Relaxed surfaces of TiCaLi2O4 (I-42m)

Miller indices refer to the conventional cell with roughly a = 5.2 Å, c = 6.7 Å. A slab's termination, or an adsorbate's site, needn't be the most stable one. Unless it was free, the lattice is the bulk crystal's, which may come from another functional.

A (001) slab (4 Ca, 8 Li, 16 O and 4 Ti atoms), relaxed in r2SCAN:
32
Lattice="5.171 0 0 0 5.171 0 0 0 28.3034" pbc="T T F"
Li 0 2.586 7.433
O 4.194 1.276 8.192
O 0.977 3.895 8.192
Ti 0 0 9.073
Ca 2.586 2.586 9.363
O 1.084 0.997 10.157
O 4.087 4.175 10.157
Li 0 2.586 10.742
Li 2.586 0 10.827
O 3.643 1.564 11.476
O 1.528 3.607 11.476
Ca 0 0 12.375
Ti 2.586 2.586 12.555
O 1.488 1.467 13.49
O 3.683 3.704 13.49
Li 0 2.586 14.135
Li 2.586 0 14.168
O 4.073 1.119 14.814
O 1.098 4.052 14.814
Ti 0 0 15.748
Ca 2.586 2.586 15.929
O 1.058 1.021 16.827
O 4.113 4.15 16.827
Li 0 2.586 17.476
Li 2.586 0 17.561
O 3.67 1.589 18.147
O 1.501 3.582 18.147
Ca 0 0 18.94
Ti 2.586 2.586 19.23
O 1.608 1.31 20.111
O 3.563 3.861 20.111
Li 2.586 0 20.871

A (001) slab (4 Ca, 8 Li, 16 O and 4 Ti atoms), relaxed in r2SCAN with the first 12 atoms held:
32
Lattice="5.171 0 0 0 5.171 0 0 0 27.6497" pbc="T T F"
O 4.096 1.075 11.485
O 1.075 4.096 11.485
Ti 0 0 12.491
Ca 2.586 2.586 12.491
O 1.075 1.075 13.498
O 4.096 4.096 13.498
Li 2.586 0 14.152
Li 0 2.586 14.152
O 3.661 1.51 14.806
O 1.51 3.661 14.806
Ca 0 0 15.812
Ti 2.586 2.586 15.812
Li 2.586 0 7.335
Li 0 2.586 7.335
O 3.714 1.457 8.069
O 1.457 3.714 8.069
Ti 2.586 2.586 9.036
Ca 0 0 9.401
O 1.527 1.527 10.039
O 3.644 3.644 10.039
Li 2.586 0 10.892
Li 0 2.586 10.892
O 1.494 1.494 16.726
O 3.677 3.677 16.726
Li 2.586 0 17.554
Li 0 2.586 17.554
O 4.093 1.078 18.009
O 1.078 4.093 18.009
Ti 0 0 19.077
Ca 2.586 2.586 19.155
O 1.112 1.112 19.922
O 4.059 4.059 19.922

A (101) slab (6 Ca, 12 Li, 24 O and 6 Ti atoms), relaxed in r2SCAN:
48
Lattice="5.171 0 0 0 8.4174 0 0 0 27.2606" pbc="T T F"
Ca 5.034 2.884 7.833
O 0.747 4.945 8.004
O 3.872 1.039 8.108
Li 5.127 8.089 8.553
Li 2.214 4.179 8.98
O 1.505 2.429 9.246
Ti 2.674 1.023 9.488
Ti 5.097 5.36 9.544
O 4.188 6.904 9.572
O 3.982 3.883 9.677
O 1.515 8.078 9.783
Li 2.573 6.596 10.474
Li 0.064 2.356 10.592
O 1.222 5.181 10.837
O 3.645 1.296 11.032
Ca 5.157 7.969 11.555
Ca 2.681 3.592 11.69
O 1.084 1.929 12.17
O 3.766 6.12 12.167
Li 0.118 4.96 12.542
Li 2.593 0.753 12.617
O 1.535 7.693 13.362
O 4.203 3.562 13.489
Ti 2.653 6.264 13.589
Ti 0.067 2.073 13.672
O 1.618 4.774 13.772
O 4.121 0.643 13.898
Li 0.008 7.584 14.644
Li 2.704 3.376 14.719
O 1.18 2.217 15.094
O 3.67 6.407 15.091
Ca 0.095 4.745 15.571
Ca 2.572 0.368 15.705
O 1.06 7.04 16.228
O 3.807 3.155 16.423
Li 2.65 5.981 16.668
Li 5.159 1.741 16.786
O 4.101 0.259 17.477
O 1.397 4.454 17.583
O 1.602 1.432 17.688
Ti 2.511 2.976 17.716
Ti 0.088 7.314 17.772
O 4.09 5.908 18.015
Li 4.8 4.158 18.28
Li 2.541 0.248 18.708
O 1.286 7.297 19.153
O 3.332 3.391 19.257
Ca 2.448 5.453 19.427
